Relaxed structures: Fe6Ge2P

Films of Fe6Ge2P with (10-10) faces were cut to different thicknesses. Each has the bulk's composition, and bare surfaces. Indices refer to the conventional cell of the ordered crystal (P-62m). The in-plane lattice was held at the bulk's, and all atoms relaxed.

The (10-10) surface of Fe6Ge2P (P-62m), 5.5 Å film, spin-polarized, relaxed in r2SCAN:
9
Lattice="3.0767 0 0 0 6.3598 0 0 0 17.206" pbc="T T F"
Ge 0 0.053 6.535
Fe 1.538 4.421 6.642
Fe 0 2.425 7.155
Fe 1.538 0.573 8.603
P 1.538 3.05 8.603
Fe 0 4.838 8.603
Fe 0 2.425 10.051
Fe 1.538 4.421 10.565
Ge 0 0.053 10.671

The (10-10) surface of Fe6Ge2P (P-62m), 5.5 Å film, spin-polarized, relaxed in PBEsol:
9
Lattice="3.0314 0 0 0 6.2993 0 0 0 17.206" pbc="T T F"
Ge 0 0.053 6.619
Fe 1.516 4.392 6.698
Fe 0 2.368 7.202
Fe 1.516 0.614 8.603
P 1.516 3.032 8.603
Fe 0 4.776 8.603
Fe 0 2.368 10.004
Fe 1.516 4.392 10.508
Ge 0 0.053 10.587

The (10-10) surface of Fe6Ge2P (P-62m), 10.9 Å film, spin-polarized, relaxed in r2SCAN:
18
Lattice="3.0767 0 0 0 6.3598 0 0 0 22.6613" pbc="T T F"
Ge 0 0.05 6.443
Fe 1.538 4.445 6.634
Fe 0 2.377 7.183
Fe 1.538 0.62 8.459
P 1.538 3.104 8.582
Fe 0 4.806 8.552
Fe 0 2.397 10.009
Ge 0 0.038 10.387
Fe 1.538 4.424 10.679
Fe 1.538 1.244 11.982
Ge 0 3.218 12.274
Fe 0 5.577 12.652
Fe 0 1.626 14.109
P 1.538 6.283 14.079
Fe 1.538 3.8 14.202
Fe 0 5.557 15.478
Fe 1.538 1.265 16.028
Ge 0 3.229 16.218

The (10-10) surface of Fe6Ge2P (P-62m), 10.9 Å film, spin-polarized, relaxed in PBEsol:
18
Lattice="3.0314 0 0 0 6.2993 0 0 0 22.6613" pbc="T T F"
Ge 0 0.058 6.561
Fe 1.516 4.425 6.71
Fe 0 2.352 7.237
Fe 1.516 0.644 8.519
P 1.516 3.081 8.612
Fe 0 4.752 8.588
Fe 0 2.348 10.018
Ge 0 0.018 10.396
Fe 1.516 4.369 10.696
Fe 1.516 1.219 11.965
Ge 0 3.167 12.265
Fe 0 5.498 12.643
P 1.516 6.231 14.049
Fe 0 1.603 14.073
Fe 1.516 3.794 14.142
Fe 0 5.502 15.425
Fe 1.516 1.275 15.951
Ge 0 3.208 16.1

The (10-10) surface of Fe6Ge2P (P-62m), 16.4 Å film, spin-polarized, relaxed in r2SCAN:
27
Lattice="3.0767 0 0 0 6.3598 0 0 0 28.1166" pbc="T T F"
Ge 0 0.049 6.402
Fe 1.538 4.448 6.607
Fe 0 2.378 7.159
Fe 1.538 0.629 8.409
Fe 0 4.81 8.526
P 1.538 3.113 8.558
Fe 0 2.394 9.97
Ge 0 0.047 10.345
Fe 1.538 4.451 10.672
Fe 1.538 1.207 11.949
Ge 0 3.176 12.214
Fe 0 5.558 12.654
Fe 0 1.589 14.058
Fe 1.538 3.874 14.058
P 1.538 6.335 14.058
Fe 0 5.558 15.463
Ge 0 3.176 15.903
Fe 1.538 1.207 16.167
Fe 1.538 4.451 17.444
Ge 0 0.047 17.772
Fe 0 2.394 18.147
P 1.538 3.113 19.559
Fe 0 4.81 19.591
Fe 1.538 0.629 19.707
Fe 0 2.378 20.957
Fe 1.538 4.448 21.509
Ge 0 0.049 21.714

The (10-10) surface of Fe6Ge2P (P-62m), 16.4 Å film, spin-polarized, relaxed in PBEsol:
27
Lattice="3.0314 0 0 0 6.2993 0 0 0 28.1166" pbc="T T F"
Ge 0 0.061 6.561
Fe 1.516 4.428 6.712
Fe 0 2.355 7.236
Fe 1.516 0.646 8.517
P 1.516 3.085 8.613
Fe 0 4.755 8.592
Fe 0 2.345 10.01
Ge 0 0.021 10.395
Fe 1.516 4.382 10.705
Fe 1.516 1.202 11.967
Ge 0 3.148 12.24
Fe 0 5.499 12.662
Fe 0 1.591 14.058
Fe 1.516 3.863 14.058
P 1.516 6.287 14.058
Fe 0 5.499 15.455
Ge 0 3.148 15.877
Fe 1.516 1.202 16.15
Fe 1.516 4.382 17.412
Ge 0 0.021 17.721
Fe 0 2.345 18.107
P 1.516 3.085 19.503
Fe 0 4.755 19.524
Fe 1.516 0.646 19.6
Fe 0 2.355 20.881
Fe 1.516 4.428 21.404
Ge 0 0.061 21.556

The (10-10) surface of Fe6Ge2P (P-62m), 21.8 Å film, spin-polarized, relaxed in r2SCAN:
36
Lattice="3.0767 0 0 0 6.3598 0 0 0 33.5719" pbc="T T F"
Ge 0 0.06 6.371
Fe 1.538 4.46 6.578
Fe 0 2.391 7.129
Fe 1.538 0.64 8.375
P 1.538 3.124 8.532
Fe 0 4.82 8.494
Fe 0 2.397 9.936
Ge 0 0.053 10.313
Fe 1.538 4.462 10.652
Fe 1.538 1.188 11.925
Ge 0 3.161 12.176
Fe 0 5.554 12.629
Fe 0 1.586 14.034
Fe 1.538 3.873 14
P 1.538 6.335 14.041
Fe 0 5.546 15.427
Ge 0 3.179 15.864
Fe 1.538 1.23 16.155
Fe 1.538 4.41 17.417
Ge 0 6.359 17.708
Fe 0 2.366 18.145
P 1.538 3.155 19.53
Fe 0 4.766 19.537
Fe 1.538 0.693 19.571
Fe 0 2.374 20.943
Ge 0 6.341 21.396
Fe 1.538 4.368 21.647
Fe 1.538 1.282 22.92
Ge 0 3.232 23.259
Fe 0 5.576 23.636
P 1.538 6.304 25.04
Fe 0 1.64 25.078
Fe 1.538 3.82 25.197
Fe 0 5.571 26.443
Fe 1.538 1.28 26.994
Ge 0 3.24 27.2

The (10-10) surface of Fe6Ge2P (P-62m), 21.8 Å film, spin-polarized, relaxed in PBEsol:
36
Lattice="3.0314 0 0 0 6.2993 0 0 0 33.5719" pbc="T T F"
Ge 0 0.065 6.561
Fe 1.516 4.431 6.713
Fe 0 2.358 7.237
Fe 1.516 0.648 8.517
P 1.516 3.088 8.614
Fe 0 4.757 8.592
Fe 0 2.346 10.009
Ge 0 0.021 10.396
Fe 1.516 4.383 10.707
Fe 1.516 1.199 11.968
Ge 0 3.146 12.239
Fe 0 5.499 12.662
Fe 0 1.594 14.062
Fe 1.516 3.867 14.055
P 1.516 6.291 14.061
Fe 0 5.494 15.447
Ge 0 3.146 15.874
Fe 1.516 1.211 16.164
Fe 1.516 4.36 17.408
Ge 0 6.296 17.698
Fe 0 2.345 18.125
Fe 1.516 0.717 19.517
P 1.516 3.141 19.511
Fe 0 4.744 19.51
Fe 0 2.349 20.91
Ge 0 6.295 21.333
Fe 1.516 4.349 21.604
Fe 1.516 1.233 22.864
Ge 0 3.171 23.176
Fe 0 5.495 23.563
Fe 0 1.607 24.98
P 1.516 6.238 24.957
Fe 1.516 3.797 25.055
Fe 0 5.507 26.335
Fe 1.516 1.281 26.859
Ge 0 3.215 27.011
